Relaxed structures from a DFT study of these cases:
- GeH4 adsorbed on Si0.5Ge0.5(100)-(2×1), with one H on each dimer atom
- the reaction Ge-H* + GeH4 → Ge-GeH3* + H2 on Si0.5Ge0.5(100)-(2×1), with one H on each dimer atom
- the reaction GeH4 → GeH3* + H* (opening one of the surface's Si-Ge bonds) on Si0.5Ge0.5(100)-(2×1), with one H on each dimer atom
- the reaction Si-H* + GeH4 → Si-GeH3* + H2 on Si0.5Ge0.5(100)-(2×1), with one H on each dimer atom

They can include metastable forms and reference structures, such as a clean host or a free molecule. Learned potentials proposed many of the starting structures, and made any amorphous part.

A slab (Ge29H28Si28), relaxed in r2SCAN+rVV10 with the first 32 atoms held:
85
Lattice="11.0667 0 0 0 11.0667 0 0 0 27.5" pbc="T T F"
H 3.598 0.842 6.015
H 9.121 0.841 6.006
H 4.704 1.916 6.021
H 10.257 1.954 6.036
H 0.807 3.582 6.037
H 6.372 3.599 6.017
H 1.93 4.685 6.029
H 7.483 4.721 6.046
H 9.133 6.326 6.044
H 3.584 6.371 6
H 4.724 7.488 6.036
H 10.237 7.505 6.044
H 0.831 9.102 6.049
H 6.342 9.119 6.042
H 1.928 10.234 6.017
H 7.467 10.225 6.018
Ge 2.767 0 6.959
Ge 8.3 0 6.959
Si 0 2.767 6.959
Ge 5.533 2.767 6.959
Ge 2.767 5.533 6.959
Si 8.3 5.533 6.959
Si 0 8.3 6.959
Si 5.533 8.3 6.959
Si 1.383 1.383 8.343
Ge 6.917 1.383 8.343
Si 4.15 4.15 8.343
Ge 9.683 4.15 8.343
Si 1.383 6.917 8.343
Si 6.917 6.917 8.343
Ge 4.15 9.683 8.343
Ge 9.683 9.683 8.343
Si 2.724 2.807 9.675
Si 0.051 5.512 9.703
Ge 5.532 5.534 9.721
Ge 2.753 8.277 9.742
Si 8.258 8.303 9.689
Si 5.549 11.047 9.714
Ge 11.064 0.046 9.76
Ge 8.332 2.741 9.786
Ge 4.118 1.385 10.985
Ge 9.666 6.9 10.987
Si 1.368 4.129 11.137
Si 6.933 4.163 11.059
Si 1.395 9.701 11.055
Si 9.716 1.4 11.229
Ge 4.16 6.917 11.222
Ge 6.906 9.666 11.169
Ge 5.535 2.777 12.365
Si 8.28 5.543 12.355
Ge 11.054 8.324 12.364
Si 2.768 11.056 12.354
Si 0.037 2.765 12.582
Ge 2.728 5.491 12.623
Si 5.535 8.304 12.637
Ge 8.342 11.06 12.633
Si 1.459 1.286 13.821
Si 6.987 6.838 13.839
Si 4.081 9.773 13.833
Ge 6.831 1.438 13.93
Ge 9.631 4.239 13.851
Ge 1.285 6.988 13.935
Si 9.782 9.611 13.909
Ge 4.227 4.075 13.954
Si 5.001 0.449 15.105
Ge 3.266 2.166 15.142
Si 6.069 5.078 15.113
Si 10.511 6.06 15.132
Ge 8.79 7.79 15.114
Ge 2.266 8.88 15.125
Si 0.509 10.592 15.071
Ge 7.777 3.324 15.159
H 2.65 5.428 16.414
H 5.35 0.035 16.496
H 5.734 5.497 16.506
H 10.825 5.669 16.536
H 8.365 8.158 16.544
H 0.164 11.005 16.464
H 2.844 2.485 16.585
H 8.187 2.982 16.602
H 2.672 8.549 16.569
Ge 2.498 5.258 17.922
H 1.434 4.21 18.208
H 3.828 4.81 18.509
H 2.082 6.588 18.533

A slab (Ge29H28Si28), relaxed in r2SCAN+rVV10 with the first 32 atoms held:
85
Lattice="11.0667 0 0 0 11.0667 0 0 0 27.5" pbc="T T F"
H 3.598 0.842 6.015
H 9.121 0.841 6.006
H 4.704 1.916 6.021
H 10.257 1.954 6.036
H 0.807 3.582 6.037
H 6.372 3.599 6.017
H 1.93 4.685 6.029
H 7.483 4.721 6.046
H 9.133 6.326 6.044
H 3.584 6.371 6
H 4.724 7.488 6.036
H 10.237 7.505 6.044
H 0.831 9.102 6.049
H 6.342 9.119 6.042
H 1.928 10.234 6.017
H 7.467 10.225 6.018
Ge 2.767 0 6.959
Ge 8.3 0 6.959
Si 0 2.767 6.959
Ge 5.533 2.767 6.959
Ge 2.767 5.533 6.959
Si 8.3 5.533 6.959
Si 0 8.3 6.959
Si 5.533 8.3 6.959
Si 1.383 1.383 8.343
Ge 6.917 1.383 8.343
Si 4.15 4.15 8.343
Ge 9.683 4.15 8.343
Si 1.383 6.917 8.343
Si 6.917 6.917 8.343
Ge 4.15 9.683 8.343
Ge 9.683 9.683 8.343
Si 2.725 2.806 9.674
Si 0.05 5.513 9.703
Ge 5.534 5.533 9.721
Ge 2.753 8.278 9.742
Si 8.258 8.304 9.688
Si 5.551 11.047 9.715
Ge 11.063 0.046 9.76
Ge 8.333 2.739 9.787
Ge 4.119 1.384 10.984
Ge 9.665 6.901 10.985
Si 1.366 4.126 11.134
Si 6.933 4.162 11.059
Si 1.394 9.702 11.056
Si 9.714 1.397 11.232
Ge 4.163 6.919 11.22
Ge 6.909 9.67 11.171
Ge 5.537 2.772 12.365
Si 8.28 5.544 12.353
Ge 11.05 8.327 12.364
Si 2.768 11.057 12.353
Si 0.036 2.762 12.581
Ge 2.728 5.491 12.611
Si 5.54 8.308 12.637
Ge 8.342 11.06 12.645
Si 1.459 1.285 13.822
Ge 9.631 4.239 13.848
Si 6.99 6.84 13.839
Si 4.083 9.776 13.83
Ge 6.828 1.439 13.942
Ge 4.224 4.076 13.942
Ge 1.286 6.984 13.921
Si 9.782 9.607 13.922
Si 4.989 0.455 15.11
Ge 3.257 2.179 15.144
Si 6.058 5.084 15.106
Si 10.526 6.048 15.131
Ge 8.799 7.776 15.121
Ge 2.274 8.868 15.116
Si 0.522 10.583 15.071
Ge 7.771 3.337 15.155
H 8.383 0.108 16.427
H 5.327 0.031 16.5
H 5.716 5.496 16.499
H 10.866 5.648 16.528
H 0.204 10.988 16.471
H 2.829 2.522 16.58
H 8.181 3.024 16.603
H 8.368 8.133 16.551
H 2.674 8.529 16.561
Ge 8.473 0.296 17.938
H 9.623 1.236 18.263
H 7.168 0.89 18.446
H 8.715 10.011 18.594

A slab (Ge29H28Si28), relaxed in r2SCAN+rVV10 with the first 32 atoms held:
85
Lattice="11.0667 0 0 0 11.0667 0 0 0 27.5" pbc="T T F"
H 3.598 0.842 6.015
H 9.121 0.841 6.006
H 4.704 1.916 6.021
H 10.257 1.954 6.036
H 0.807 3.582 6.037
H 6.372 3.599 6.017
H 1.93 4.685 6.029
H 7.483 4.721 6.046
H 9.133 6.326 6.044
H 3.584 6.371 6
H 4.724 7.488 6.036
H 10.237 7.505 6.044
H 0.831 9.102 6.049
H 6.342 9.119 6.042
H 1.928 10.234 6.017
H 7.467 10.225 6.018
Ge 2.767 0 6.959
Ge 8.3 0 6.959
Si 0 2.767 6.959
Ge 5.533 2.767 6.959
Ge 2.767 5.533 6.959
Si 8.3 5.533 6.959
Si 0 8.3 6.959
Si 5.533 8.3 6.959
Si 1.383 1.383 8.343
Ge 6.917 1.383 8.343
Si 4.15 4.15 8.343
Ge 9.683 4.15 8.343
Si 1.383 6.917 8.343
Si 6.917 6.917 8.343
Ge 4.15 9.683 8.343
Ge 9.683 9.683 8.343
Si 2.725 2.807 9.675
Si 0.051 5.512 9.703
Ge 5.533 5.533 9.721
Ge 2.754 8.277 9.741
Si 8.258 8.303 9.688
Si 5.55 11.047 9.714
Ge 11.064 0.046 9.76
Ge 8.332 2.741 9.786
Ge 4.119 1.385 10.985
Ge 9.666 6.9 10.985
Si 1.368 4.128 11.137
Si 6.933 4.163 11.059
Si 1.395 9.701 11.054
Si 9.716 1.4 11.229
Ge 4.16 6.917 11.222
Ge 6.906 9.667 11.169
Ge 5.534 2.777 12.365
Si 8.281 5.543 12.354
Ge 11.054 8.324 12.362
Si 2.769 11.055 12.352
Si 0.037 2.765 12.58
Ge 2.728 5.491 12.622
Si 5.535 8.304 12.637
Ge 8.341 11.06 12.633
Si 1.459 1.285 13.818
Si 6.988 6.838 13.837
Si 4.08 9.773 13.832
Ge 6.83 1.438 13.929
Ge 9.632 4.239 13.851
Ge 1.285 6.988 13.932
Si 9.781 9.61 13.907
Ge 4.227 4.075 13.954
Si 4.999 0.45 15.104
Ge 3.263 2.167 15.139
Si 6.07 5.078 15.111
Si 10.514 6.059 15.13
Ge 8.791 7.789 15.113
Ge 2.265 8.88 15.122
Si 0.509 10.593 15.069
Ge 7.778 3.323 15.158
H 2.697 5.444 16.431
H 5.348 0.037 16.495
H 5.738 5.5 16.503
H 10.833 5.669 16.534
H 8.366 8.157 16.542
H 0.165 11.007 16.462
H 2.833 2.483 16.58
H 8.188 2.982 16.601
H 2.667 8.546 16.568
Ge 2.606 5.217 17.936
H 1.423 4.311 18.239
H 3.889 4.56 18.422
H 2.416 6.557 18.632

A slab (Ge29H28Si28), relaxed in r2SCAN+rVV10 with the first 32 atoms held:
85
Lattice="11.0667 0 0 0 11.0667 0 0 0 27.5" pbc="T T F"
H 3.598 0.842 6.015
H 9.121 0.841 6.006
H 4.704 1.916 6.021
H 10.257 1.954 6.036
H 0.807 3.582 6.037
H 6.372 3.599 6.017
H 1.93 4.685 6.029
H 7.483 4.721 6.046
H 9.133 6.326 6.044
H 3.584 6.371 6
H 4.724 7.488 6.036
H 10.237 7.505 6.044
H 0.831 9.102 6.049
H 6.342 9.119 6.042
H 1.928 10.234 6.017
H 7.467 10.225 6.018
Ge 2.767 0 6.959
Ge 8.3 0 6.959
Si 0 2.767 6.959
Ge 5.533 2.767 6.959
Ge 2.767 5.533 6.959
Si 8.3 5.533 6.959
Si 0 8.3 6.959
Si 5.533 8.3 6.959
Si 1.383 1.383 8.343
Ge 6.917 1.383 8.343
Si 4.15 4.15 8.343
Ge 9.683 4.15 8.343
Si 1.383 6.917 8.343
Si 6.917 6.917 8.343
Ge 4.15 9.683 8.343
Ge 9.683 9.683 8.343
Si 2.725 2.807 9.675
Si 0.051 5.513 9.703
Ge 5.533 5.534 9.721
Ge 2.754 8.277 9.742
Si 8.258 8.303 9.688
Si 5.55 11.047 9.714
Ge 11.064 0.045 9.76
Ge 8.332 2.74 9.787
Ge 4.118 1.384 10.985
Ge 9.666 6.9 10.985
Si 1.37 4.13 11.136
Si 6.933 4.163 11.06
Si 1.395 9.7 11.055
Si 9.715 1.398 11.229
Ge 4.162 6.918 11.223
Ge 6.905 9.666 11.169
Ge 5.534 2.776 12.366
Si 8.281 5.543 12.354
Ge 11.053 8.324 12.362
Si 2.769 11.056 12.353
Si 0.038 2.766 12.577
Ge 2.73 5.493 12.622
Si 5.536 8.305 12.642
Ge 8.339 11.058 12.634
Si 1.459 1.288 13.815
Ge 9.635 4.239 13.847
Si 6.992 6.838 13.84
Si 4.08 9.776 13.838
Ge 6.828 1.436 13.931
Ge 1.285 6.988 13.932
Si 9.779 9.608 13.908
Ge 4.227 4.076 13.955
Si 4.994 0.455 15.11
Ge 3.256 2.173 15.144
Si 6.077 5.072 15.108
Si 10.52 6.051 15.134
Ge 8.797 7.784 15.119
Ge 2.257 8.886 15.121
Si 0.504 10.598 15.065
Ge 7.784 3.319 15.154
H 2.82 5.589 16.445
H 5.345 0.041 16.501
H 5.759 5.488 16.505
H 10.851 5.65 16.532
H 8.37 8.153 16.547
H 0.161 11.011 16.459
H 2.817 2.501 16.579
H 8.192 2.98 16.598
H 2.649 8.563 16.572
Ge 3.077 5.655 17.947
H 3.959 6.854 18.256
H 3.777 4.379 18.389
H 1.748 5.794 18.675

A slab (Ge29H28Si28), relaxed in r2SCAN+rVV10 with the first 32 atoms held:
85
Lattice="11.0667 0 0 0 11.0667 0 0 0 27.5" pbc="T T F"
H 3.598 0.842 6.015
H 9.121 0.841 6.006
H 4.704 1.916 6.021
H 10.257 1.954 6.036
H 0.807 3.582 6.037
H 6.372 3.599 6.017
H 1.93 4.685 6.029
H 7.483 4.721 6.046
H 9.133 6.326 6.044
H 3.584 6.371 6
H 4.724 7.488 6.036
H 10.237 7.505 6.044
H 0.831 9.102 6.049
H 6.342 9.119 6.042
H 1.928 10.234 6.017
H 7.467 10.225 6.018
Ge 2.767 0 6.959
Ge 8.3 0 6.959
Si 0 2.767 6.959
Ge 5.533 2.767 6.959
Ge 2.767 5.533 6.959
Si 8.3 5.533 6.959
Si 0 8.3 6.959
Si 5.533 8.3 6.959
Si 1.383 1.383 8.343
Ge 6.917 1.383 8.343
Si 4.15 4.15 8.343
Ge 9.683 4.15 8.343
Si 1.383 6.917 8.343
Si 6.917 6.917 8.343
Ge 4.15 9.683 8.343
Ge 9.683 9.683 8.343
Si 2.724 2.807 9.675
Si 0.049 5.513 9.703
Ge 5.534 5.533 9.721
Ge 2.752 8.278 9.742
Si 8.26 8.303 9.69
Si 5.549 11.047 9.715
Ge 11.063 0.045 9.761
Ge 8.332 2.739 9.787
Ge 4.118 1.385 10.986
Ge 9.665 6.901 10.988
Si 1.364 4.126 11.135
Si 6.933 4.161 11.062
Si 1.393 9.701 11.058
Si 9.714 1.398 11.233
Ge 4.164 6.92 11.22
Ge 6.91 9.669 11.17
Ge 5.537 2.773 12.369
Si 8.281 5.542 12.358
Ge 11.051 8.325 12.368
Si 2.769 11.057 12.356
Si 0.035 2.762 12.584
Ge 2.729 5.49 12.612
Si 5.541 8.308 12.638
Ge 8.343 11.059 12.647
Si 1.459 1.285 13.825
Si 6.991 6.841 13.842
Si 4.086 9.775 13.835
Ge 6.829 1.439 13.944
Ge 4.223 4.076 13.947
Ge 9.631 4.237 13.855
Ge 1.288 6.983 13.926
Si 9.785 9.605 13.927
Si 4.991 0.455 15.116
Ge 3.257 2.179 15.149
Si 6.058 5.085 15.11
Si 10.526 6.048 15.136
Ge 8.798 7.776 15.126
Ge 2.276 8.869 15.12
Si 0.524 10.582 15.075
Ge 7.768 3.336 15.164
H 8.407 0.121 16.419
H 5.329 0.032 16.506
H 5.717 5.496 16.505
H 10.865 5.651 16.534
H 0.207 10.989 16.475
H 2.831 2.518 16.586
H 8.166 3.024 16.616
H 8.363 8.133 16.555
H 2.673 8.532 16.566
Ge 8.542 0.279 17.93
H 9.62 1.307 18.24
H 7.211 0.739 18.504
H 8.926 10.004 18.535

A slab (Ge29H28Si28), relaxed in r2SCAN+rVV10 with the first 32 atoms held:
85
Lattice="11.0667 0 0 0 11.0667 0 0 0 27.5" pbc="T T F"
H 3.598 0.842 6.015
H 9.121 0.841 6.006
H 4.704 1.916 6.021
H 10.257 1.954 6.036
H 0.807 3.582 6.037
H 6.372 3.599 6.017
H 1.93 4.685 6.029
H 7.483 4.721 6.046
H 9.133 6.326 6.044
H 3.584 6.371 6
H 4.724 7.488 6.036
H 10.237 7.505 6.044
H 0.831 9.102 6.049
H 6.342 9.119 6.042
H 1.928 10.234 6.017
H 7.467 10.225 6.018
Ge 2.767 0 6.959
Ge 8.3 0 6.959
Si 0 2.767 6.959
Ge 5.533 2.767 6.959
Ge 2.767 5.533 6.959
Si 8.3 5.533 6.959
Si 0 8.3 6.959
Si 5.533 8.3 6.959
Si 1.383 1.383 8.343
Ge 6.917 1.383 8.343
Si 4.15 4.15 8.343
Ge 9.683 4.15 8.343
Si 1.383 6.917 8.343
Si 6.917 6.917 8.343
Ge 4.15 9.683 8.343
Ge 9.683 9.683 8.343
Si 2.725 2.807 9.675
Si 0.051 5.513 9.702
Ge 5.533 5.534 9.721
Ge 2.754 8.277 9.742
Si 8.258 8.303 9.688
Si 5.55 11.047 9.714
Ge 11.064 0.045 9.76
Ge 8.332 2.74 9.786
Ge 4.118 1.384 10.984
Ge 9.666 6.9 10.984
Si 1.37 4.13 11.136
Si 6.932 4.163 11.059
Si 1.395 9.701 11.055
Si 9.715 1.398 11.229
Ge 4.162 6.918 11.223
Ge 6.905 9.666 11.169
Ge 5.534 2.776 12.365
Si 8.281 5.543 12.353
Ge 11.053 8.323 12.362
Si 2.769 11.056 12.353
Si 0.038 2.766 12.576
Ge 2.73 5.493 12.622
Si 5.536 8.305 12.642
Ge 8.339 11.058 12.633
Si 1.459 1.288 13.815
Ge 9.635 4.239 13.846
Si 6.992 6.838 13.84
Si 4.08 9.776 13.837
Ge 6.828 1.436 13.93
Ge 1.285 6.988 13.932
Si 9.779 9.608 13.908
Ge 4.227 4.076 13.954
Si 4.994 0.456 15.11
Ge 3.256 2.174 15.143
Si 6.078 5.071 15.108
Si 10.52 6.051 15.133
Ge 8.797 7.783 15.118
Ge 2.257 8.886 15.12
Si 0.504 10.598 15.064
Ge 7.784 3.318 15.153
H 2.839 5.594 16.44
H 5.345 0.042 16.5
H 5.759 5.485 16.506
H 10.851 5.649 16.531
H 8.37 8.153 16.547
H 0.161 11.011 16.458
H 2.818 2.503 16.578
H 8.193 2.979 16.596
H 2.649 8.564 16.571
Ge 3.066 5.681 17.945
H 3.966 6.867 18.253
H 3.731 4.4 18.425
H 1.726 5.861 18.642

A slab (Ge29H28Si28), relaxed in r2SCAN+rVV10 with the first 32 atoms held:
85
Lattice="11.0667 0 0 0 11.0667 0 0 0 27.5" pbc="T T F"
H 3.598 0.842 6.015
H 9.121 0.841 6.006
H 4.704 1.916 6.021
H 10.257 1.954 6.036
H 0.807 3.582 6.037
H 6.372 3.599 6.017
H 1.93 4.685 6.029
H 7.483 4.721 6.046
H 9.133 6.326 6.044
H 3.584 6.371 6
H 4.724 7.488 6.036
H 10.237 7.505 6.044
H 0.831 9.102 6.049
H 6.342 9.119 6.042
H 1.928 10.234 6.017
H 7.467 10.225 6.018
Ge 2.767 0 6.959
Ge 8.3 0 6.959
Si 0 2.767 6.959
Ge 5.533 2.767 6.959
Ge 2.767 5.533 6.959
Si 8.3 5.533 6.959
Si 0 8.3 6.959
Si 5.533 8.3 6.959
Si 1.383 1.383 8.343
Ge 6.917 1.383 8.343
Si 4.15 4.15 8.343
Ge 9.683 4.15 8.343
Si 1.383 6.917 8.343
Si 6.917 6.917 8.343
Ge 4.15 9.683 8.343
Ge 9.683 9.683 8.343
Si 2.726 2.805 9.673
Si 0.053 5.509 9.704
Ge 5.551 5.528 9.72
Ge 2.732 8.287 9.742
Si 8.254 8.306 9.691
Si 5.551 11.044 9.715
Ge 0.003 0.028 9.758
Ge 8.323 2.763 9.787
Ge 4.117 1.381 10.983
Ge 9.663 6.898 10.983
Si 1.373 4.124 11.134
Si 6.956 4.192 11.104
Si 1.365 9.677 11.1
Si 9.714 1.401 11.18
Ge 4.163 6.924 11.173
Ge 6.906 9.668 11.178
Ge 5.54 2.776 12.362
Si 8.321 5.585 12.423
Ge 11.004 8.283 12.429
Si 2.764 11.048 12.356
Si 0.031 2.731 12.543
Ge 8.357 0.026 12.602
Ge 2.762 5.503 12.577
Si 5.508 8.289 12.613
Si 1.455 1.281 13.813
Ge 9.662 4.188 13.844
Si 4.079 9.77 13.834
Ge 6.831 1.437 13.925
Ge 4.229 4.081 13.935
Si 6.954 6.866 13.863
Ge 1.328 6.96 13.92
Si 9.752 9.652 13.925
Si 4.99 0.461 15.099
Ge 3.255 2.183 15.128
Si 6.065 5.072 15.119
Ge 2.267 8.87 15.126
Si 0.512 10.592 15.079
Ge 7.782 3.318 15.159
Si 0.019 5.485 15.238
Ge 8.119 8.473 15.22
H 7.027 9.561 15.37
H 0.924 4.564 15.984
H 10.278 6.222 16.243
H 5.323 0.069 16.499
H 5.713 5.466 16.515
H 0.18 11.009 16.474
H 2.83 2.525 16.565
H 8.186 2.976 16.603
H 2.666 8.534 16.572
Ge 8.607 7.934 17.531
H 8.311 6.471 17.843
H 10.066 8.227 17.867
H 7.714 8.815 18.401

A slab (Ge29H26Si28), relaxed in r2SCAN+rVV10 with the first 32 atoms held:
83
Lattice="11.0667 0 0 0 11.0667 0 0 0 27.5" pbc="T T F"
H 3.598 0.842 6.015
H 9.121 0.841 6.006
H 4.704 1.916 6.021
H 10.257 1.954 6.036
H 0.807 3.582 6.037
H 6.372 3.599 6.017
H 1.93 4.685 6.029
H 7.483 4.721 6.046
H 9.133 6.326 6.044
H 3.584 6.371 6
H 4.724 7.488 6.036
H 10.237 7.505 6.044
H 0.831 9.102 6.049
H 6.342 9.119 6.042
H 1.928 10.234 6.017
H 7.467 10.225 6.018
Ge 2.767 0 6.959
Ge 8.3 0 6.959
Si 0 2.767 6.959
Ge 5.533 2.767 6.959
Ge 2.767 5.533 6.959
Si 8.3 5.533 6.959
Si 0 8.3 6.959
Si 5.533 8.3 6.959
Si 1.383 1.383 8.343
Ge 6.917 1.383 8.343
Si 4.15 4.15 8.343
Ge 9.683 4.15 8.343
Si 1.383 6.917 8.343
Si 6.917 6.917 8.343
Ge 4.15 9.683 8.343
Ge 9.683 9.683 8.343
Si 2.723 2.808 9.674
Si 0.05 5.512 9.704
Ge 5.533 5.534 9.72
Ge 2.753 8.277 9.742
Si 8.259 8.303 9.688
Si 5.548 11.047 9.715
Ge 11.065 0.045 9.76
Ge 8.332 2.74 9.786
Ge 4.115 1.384 10.983
Ge 9.665 6.901 10.986
Si 1.367 4.127 11.136
Si 6.933 4.163 11.058
Si 1.395 9.701 11.057
Si 9.716 1.398 11.229
Ge 4.165 6.921 11.221
Ge 6.906 9.664 11.17
Ge 5.533 2.777 12.36
Si 8.279 5.544 12.354
Ge 11.054 8.324 12.364
Si 2.769 11.057 12.357
Si 0.037 2.763 12.58
Ge 2.733 5.491 12.616
Si 5.539 8.303 12.645
Ge 8.343 11.056 12.635
Si 1.458 1.287 13.825
Ge 9.628 4.237 13.844
Si 6.992 6.834 13.849
Si 4.083 9.776 13.84
Ge 6.83 1.442 13.921
Ge 1.288 6.986 13.928
Si 9.783 9.605 13.914
Ge 4.23 4.075 13.95
Si 5 0.46 15.109
Ge 3.26 2.178 15.147
Si 6.077 5.064 15.117
Si 10.524 6.047 15.13
Ge 8.801 7.779 15.122
Ge 2.267 8.878 15.126
Si 0.509 10.592 15.074
Ge 7.791 3.308 15.178
H 5.353 0.048 16.5
H 5.734 5.473 16.511
H 10.861 5.651 16.53
H 0.161 11.004 16.467
H 2.835 2.519 16.584
H 8.376 8.149 16.552
H 2.664 8.536 16.571
Ge 8.508 2.683 17.406
H 10.022 2.844 17.52
H 8.155 1.219 17.667
H 7.844 3.546 18.474

A slab (Ge29H26Si28), relaxed in r2SCAN+rVV10 with the first 32 atoms held:
83
Lattice="11.0667 0 0 0 11.0667 0 0 0 27.5" pbc="T T F"
H 3.598 0.842 6.015
H 9.121 0.841 6.006
H 4.704 1.916 6.021
H 10.257 1.954 6.036
H 0.807 3.582 6.037
H 6.372 3.599 6.017
H 1.93 4.685 6.029
H 7.483 4.721 6.046
H 9.133 6.326 6.044
H 3.584 6.371 6
H 4.724 7.488 6.036
H 10.237 7.505 6.044
H 0.831 9.102 6.049
H 6.342 9.119 6.042
H 1.928 10.234 6.017
H 7.467 10.225 6.018
Ge 2.767 0 6.959
Ge 8.3 0 6.959
Si 0 2.767 6.959
Ge 5.533 2.767 6.959
Ge 2.767 5.533 6.959
Si 8.3 5.533 6.959
Si 0 8.3 6.959
Si 5.533 8.3 6.959
Si 1.383 1.383 8.343
Ge 6.917 1.383 8.343
Si 4.15 4.15 8.343
Ge 9.683 4.15 8.343
Si 1.383 6.917 8.343
Si 6.917 6.917 8.343
Ge 4.15 9.683 8.343
Ge 9.683 9.683 8.343
Si 2.723 2.807 9.674
Si 0.05 5.512 9.703
Ge 5.534 5.534 9.72
Ge 2.754 8.278 9.742
Si 8.258 8.303 9.688
Si 5.55 11.046 9.715
Ge 11.064 0.045 9.76
Ge 8.333 2.74 9.787
Ge 4.116 1.383 10.983
Ge 9.665 6.9 10.986
Si 1.366 4.126 11.135
Si 6.934 4.163 11.059
Si 1.396 9.702 11.056
Si 9.716 1.397 11.23
Ge 4.164 6.919 11.222
Ge 6.907 9.667 11.17
Ge 5.533 2.776 12.36
Si 8.279 5.544 12.357
Ge 11.052 8.325 12.361
Si 2.769 11.056 12.356
Si 0.037 2.763 12.582
Ge 2.73 5.491 12.612
Si 5.54 8.306 12.642
Ge 8.342 11.058 12.637
Si 1.46 1.285 13.825
Ge 9.63 4.237 13.85
Si 6.992 6.838 13.845
Si 4.084 9.776 13.837
Ge 6.828 1.442 13.925
Ge 4.225 4.074 13.945
Ge 1.287 6.985 13.921
Si 9.783 9.607 13.915
Si 4.998 0.458 15.109
Ge 3.26 2.177 15.146
Si 6.067 5.073 15.108
Si 10.527 6.049 15.131
Ge 8.801 7.78 15.123
Ge 2.269 8.872 15.119
Si 0.515 10.586 15.072
Ge 7.779 3.319 15.173
H 5.35 0.043 16.499
H 5.723 5.483 16.502
H 10.874 5.654 16.528
H 0.179 10.99 16.469
H 2.835 2.521 16.582
H 8.377 8.149 16.553
H 2.666 8.529 16.564
H 9.476 1.669 17.42
Ge 8.402 2.755 17.436
H 7.187 2.231 18.196
H 8.949 3.979 18.165

A slab (Ge29H26Si28), relaxed in r2SCAN+rVV10 with the first 32 atoms held:
83
Lattice="11.0667 0 0 0 11.0667 0 0 0 27.5" pbc="T T F"
H 3.598 0.842 6.015
H 9.121 0.841 6.006
H 4.704 1.916 6.021
H 10.257 1.954 6.036
H 0.807 3.582 6.037
H 6.372 3.599 6.017
H 1.93 4.685 6.029
H 7.483 4.721 6.046
H 9.133 6.326 6.044
H 3.584 6.371 6
H 4.724 7.488 6.036
H 10.237 7.505 6.044
H 0.831 9.102 6.049
H 6.342 9.119 6.042
H 1.928 10.234 6.017
H 7.467 10.225 6.018
Ge 2.767 0 6.959
Ge 8.3 0 6.959
Si 0 2.767 6.959
Ge 5.533 2.767 6.959
Ge 2.767 5.533 6.959
Si 8.3 5.533 6.959
Si 0 8.3 6.959
Si 5.533 8.3 6.959
Si 1.383 1.383 8.343
Ge 6.917 1.383 8.343
Si 4.15 4.15 8.343
Ge 9.683 4.15 8.343
Si 1.383 6.917 8.343
Si 6.917 6.917 8.343
Ge 4.15 9.683 8.343
Ge 9.683 9.683 8.343
Si 2.725 2.806 9.675
Si 0.05 5.511 9.702
Ge 5.533 5.534 9.721
Ge 2.753 8.279 9.741
Si 8.258 8.303 9.689
Si 5.55 11.046 9.714
Ge 11.064 0.046 9.761
Ge 8.333 2.741 9.787
Ge 4.119 1.383 10.985
Ge 9.664 6.896 10.983
Si 1.366 4.126 11.136
Si 6.934 4.163 11.06
Si 1.395 9.702 11.056
Si 9.714 1.4 11.231
Ge 4.163 6.921 11.221
Ge 6.907 9.668 11.17
Ge 5.538 2.773 12.364
Si 8.279 5.543 12.358
Ge 11.052 8.32 12.356
Si 2.768 11.058 12.356
Si 0.034 2.765 12.584
Ge 2.728 5.492 12.611
Si 5.537 8.308 12.641
Ge 8.34 11.061 12.638
Si 1.458 1.286 13.823
Si 6.99 6.842 13.843
Si 4.082 9.779 13.838
Ge 6.829 1.44 13.939
Ge 4.226 4.077 13.94
Ge 9.63 4.239 13.856
Ge 1.283 6.985 13.923
Si 9.786 9.607 13.902
Si 4.991 0.461 15.115
Ge 3.257 2.184 15.143
Si 6.06 5.082 15.109
Si 10.523 6.054 15.136
Ge 8.799 7.788 15.119
Ge 2.263 8.876 15.116
Si 0.506 10.591 15.075
Ge 7.771 3.331 15.163
H 5.338 0.046 16.506
H 5.713 5.494 16.501
H 10.865 5.658 16.534
H 8.372 8.16 16.547
H 2.836 2.538 16.578
H 8.169 3.001 16.61
H 2.655 8.54 16.566
Ge 10.98 0.118 17.293
H 9.831 1.126 17.289
H 1.098 0.73 18.036
H 10.526 9.941 18.056
